Relaxed structures from a DFT study of Si on W's site in W (Im-3m)

They can include metastable forms and reference structures, such as a clean host or a free molecule. Learned potentials proposed many of the starting structures, and made any amorphous part.

A periodic cell (SiW215), relaxed in r2SCAN:
216
Lattice="-9.507 9.507 9.507 9.507 -9.507 9.507 9.507 9.507 -9.507" pbc="T T T"
W 7.919 7.919 -7.919
W 6.342 6.342 -6.342
W 9.507 6.34 -6.34
W 6.34 9.507 -6.34
W 4.753 4.753 -4.753
W 7.923 4.756 -4.756
W 11.091 4.756 -4.756
W 4.756 7.923 -4.756
W 7.923 7.923 -4.753
W 4.756 11.091 -4.756
W 3.165 3.165 -3.165
W 6.334 3.168 -3.168
W 9.507 3.169 -3.169
W 12.68 3.168 -3.168
W 3.168 6.334 -3.168
W 6.339 6.339 -3.173
W 9.507 6.338 -3.17
W 3.169 9.507 -3.169
W 6.338 9.507 -3.17
W 3.168 12.68 -3.168
W 1.588 1.588 -1.588
W 4.754 1.584 -1.584
W 7.921 1.584 -1.584
W 11.093 1.584 -1.584
W 14.26 1.584 -1.584
W 1.584 4.754 -1.584
W 4.751 4.751 -1.584
W 7.921 4.753 -1.586
W 11.093 4.753 -1.586
W 1.584 7.921 -1.584
W 4.753 7.921 -1.586
W 7.923 7.923 -1.586
W 1.584 11.093 -1.584
W 4.753 11.093 -1.586
W 1.584 14.26 -1.584
Si 0 0 0
W 3.139 0 0
W 6.326 0 0
W 9.507 0 0
W 12.688 0 0
W 15.875 0 0
W 0 3.139 0
W 3.167 3.167 0
W 6.337 3.169 0
W 9.507 3.169 0
W 12.677 3.169 0
W 0 6.326 0
W 3.169 6.337 0
W 6.338 6.338 0
W 9.507 6.338 0
W 0 9.507 0
W 3.169 9.507 0
W 6.338 9.507 0
W 0 12.688 0
W 3.169 12.677 0
W 0 15.875 0
W 1.588 -1.588 1.588
W 4.754 -1.584 1.584
W 7.921 -1.584 1.584
W 11.093 -1.584 1.584
W 14.26 -1.584 1.584
W -1.588 1.588 1.588
W 1.588 1.588 1.588
W 4.754 1.584 1.584
W 7.921 1.584 1.584
W 11.093 1.584 1.584
W 14.26 1.584 1.584
W -1.584 4.754 1.584
W 1.584 4.754 1.584
W 4.751 4.751 1.584
W 7.921 4.753 1.586
W 11.093 4.753 1.586
W -1.584 7.921 1.584
W 1.584 7.921 1.584
W 4.753 7.921 1.586
W 7.923 7.923 1.586
W -1.584 11.093 1.584
W 1.584 11.093 1.584
W 4.753 11.093 1.586
W -1.584 14.26 1.584
W 1.584 14.26 1.584
W 0 0 3.139
W 3.165 -3.165 3.165
W 6.334 -3.168 3.168
W 9.507 -3.169 3.169
W 12.68 -3.168 3.168
W 3.167 0 3.167
W 6.337 0 3.169
W 9.507 0 3.169
W 12.677 0 3.169
W -3.165 3.165 3.165
W 0 3.167 3.167
W 3.165 3.165 3.165
W 6.334 3.168 3.168
W 9.507 3.169 3.169
W 12.68 3.168 3.168
W -3.168 6.334 3.168
W 0 6.337 3.169
W 3.168 6.334 3.168
W 6.339 6.339 3.173
W 9.507 6.338 3.17
W -3.169 9.507 3.169
W 0 9.507 3.169
W 3.169 9.507 3.169
W 6.338 9.507 3.17
W -3.168 12.68 3.168
W 0 12.677 3.169
W 3.168 12.68 3.168
W 4.753 -4.753 4.753
W 7.923 -4.756 4.756
W 11.091 -4.756 4.756
W 1.584 -1.584 4.754
W 4.751 -1.584 4.751
W 7.921 -1.586 4.753
W 11.093 -1.586 4.753
W -1.584 1.584 4.754
W 1.584 1.584 4.754
W 4.751 1.584 4.751
W 7.921 1.586 4.753
W 11.093 1.586 4.753
W -4.753 4.753 4.753
W -1.584 4.751 4.751
W 1.584 4.751 4.751
W 4.753 4.753 4.753
W 7.923 4.756 4.756
W 11.091 4.756 4.756
W -4.756 7.923 4.756
W -1.586 7.921 4.753
W 1.586 7.921 4.753
W 4.756 7.923 4.756
W 7.923 7.923 4.753
W -4.756 11.091 4.756
W -1.586 11.093 4.753
W 1.586 11.093 4.753
W 4.756 11.091 4.756
W 6.342 -6.342 6.342
W 9.507 -6.34 6.34
W 3.168 -3.168 6.334
W 6.339 -3.173 6.339
W 9.507 -3.17 6.338
W 0 0 6.326
W 3.169 0 6.337
W 6.338 0 6.338
W 9.507 0 6.338
W -3.168 3.168 6.334
W 0 3.169 6.337
W 3.168 3.168 6.334
W 6.339 3.173 6.339
W 9.507 3.17 6.338
W -6.342 6.342 6.342
W -3.173 6.339 6.339
W 0 6.338 6.338
W 3.173 6.339 6.339
W 6.342 6.342 6.342
W 9.507 6.34 6.34
W -6.34 9.507 6.34
W -3.17 9.507 6.338
W 0 9.507 6.338
W 3.17 9.507 6.338
W 6.34 9.507 6.34
W 7.919 -7.919 7.919
W 4.756 -4.756 7.923
W 7.923 -4.753 7.923
W 1.584 -1.584 7.921
W 4.753 -1.586 7.921
W 7.923 -1.586 7.923
W -1.584 1.584 7.921
W 1.584 1.584 7.921
W 4.753 1.586 7.921
W 7.923 1.586 7.923
W -4.756 4.756 7.923
W -1.586 4.753 7.921
W 1.586 4.753 7.921
W 4.756 4.756 7.923
W 7.923 4.753 7.923
W -7.919 7.919 7.919
W -4.753 7.923 7.923
W -1.586 7.923 7.923
W 1.586 7.923 7.923
W 4.753 7.923 7.923
W 7.919 7.919 7.919
W 6.34 -6.34 9.507
W 3.169 -3.169 9.507
W 6.338 -3.17 9.507
W 0 0 9.507
W 3.169 0 9.507
W 6.338 0 9.507
W -3.169 3.169 9.507
W 0 3.169 9.507
W 3.169 3.169 9.507
W 6.338 3.17 9.507
W -6.34 6.34 9.507
W -3.17 6.338 9.507
W 0 6.338 9.507
W 3.17 6.338 9.507
W 6.34 6.34 9.507
W 4.756 -4.756 11.091
W 1.584 -1.584 11.093
W 4.753 -1.586 11.093
W -1.584 1.584 11.093
W 1.584 1.584 11.093
W 4.753 1.586 11.093
W -4.756 4.756 11.091
W -1.586 4.753 11.093
W 1.586 4.753 11.093
W 4.756 4.756 11.091
W 3.168 -3.168 12.68
W 0 0 12.688
W 3.169 0 12.677
W -3.168 3.168 12.68
W 0 3.169 12.677
W 3.168 3.168 12.68
W 1.584 -1.584 14.26
W -1.584 1.584 14.26
W 1.584 1.584 14.26
W 0 0 15.875
